Relaxed crystal structures

LaFe3Pt2 (P6/mmm), relaxed in r2SCAN:
{"group": "P6/mmm", "cell": {"a": 5.289, "c": 4.305}, "sites": [["La", "1a", 0, 0, 0], ["Pt", "2c", "1/3", "2/3", 0], ["Fe", "3g", 0.5, 0, 0.5]]}

CaFe4Pt2 (P42/mnm), relaxed in r2SCAN:
{"group": "P4_2/mnm", "cell": {"a": 7.335, "c": 4.206}, "sites": [["Ca", "2b", 0, 0, 0.5], ["Pt", "4f", 0.2206, 0.2206, 0], ["Fe", "8i", 0.0911, 0.6365, 0]]}

CaFe2Pt (Cmcm), relaxed in r2SCAN:
{"group": "Cmcm", "cell": {"a": 4.091, "b": 17.453, "c": 4.053}, "sites": [["Ca", "4c", 0, 0.1855, 0.25], ["Pt", "4c", 0, 0.3698, 0.25], ["Fe", "4c", 0, 0.9613, 0.25], ["Fe", "4c", 0, 0.5419, 0.25]]}

YFe4Pt2 (P42/mnm), relaxed in r2SCAN:
{"group": "P4_2/mnm", "cell": {"a": 7.255, "c": 4.263}, "sites": [["Y", "2b", 0, 0, 0.5], ["Pt", "4f", 0.2185, 0.2185, 0], ["Fe", "8i", 0.0952, 0.6368, 0]]}

NaFe4Pt2 (P42/mnm), relaxed in r2SCAN:
{"group": "P4_2/mnm", "cell": {"a": 7.259, "c": 4.179}, "sites": [["Na", "2b", 0, 0, 0.5], ["Pt", "4f", 0.2228, 0.2228, 0], ["Fe", "8i", 0.091, 0.6386, 0]]}

Fe2CoPt (Fm-3m), relaxed in r2SCAN:
{"group": "Fm-3m", "cell": {"a": 5.921}, "sites": [["Pt", "4a", 0, 0, 0], ["Co", "4b", 0.5, 0.5, 0.5], ["Fe", "8c", 0.25, 0.25, 0.25]]}

Fe2NiPt (I4/mmm), relaxed in r2SCAN:
{"group": "I4/mmm", "cell": {"a": 3.685, "c": 7.409}, "sites": [["Fe", "4d", 0, 0.5, 0.25], ["Ni", "2a", 0, 0, 0], ["Pt", "2b", 0, 0, 0.5]]}

Fe4Co3Pt (Im-3m), relaxed in r2SCAN:
{"group": "Im-3m", "cell": {"a": 5.806}, "sites": [["Pt", "2a", 0, 0, 0], ["Co", "6b", 0, 0.5, 0.5], ["Fe", "8c", 0.25, 0.25, 0.25]]}

Fe2PtSi (F-43m), relaxed in r2SCAN:
{"group": "F-43m", "cell": {"a": 5.879}, "sites": [["Si", "4a", 0, 0, 0], ["Fe", "4b", 0.5, 0.5, 0.5], ["Fe", "4c", 0.25, 0.25, 0.25], ["Pt", "4d", 0.75, 0.75, 0.75]]}

Fe3Pt (Pm-3n), relaxed in BEEF-vdW:
{"group": "Pm-3n", "cell": {"a": 4.76}, "sites": [["Pt", "2a", 0, 0, 0], ["Fe", "6c", 0.25, 0, 0.5]]}
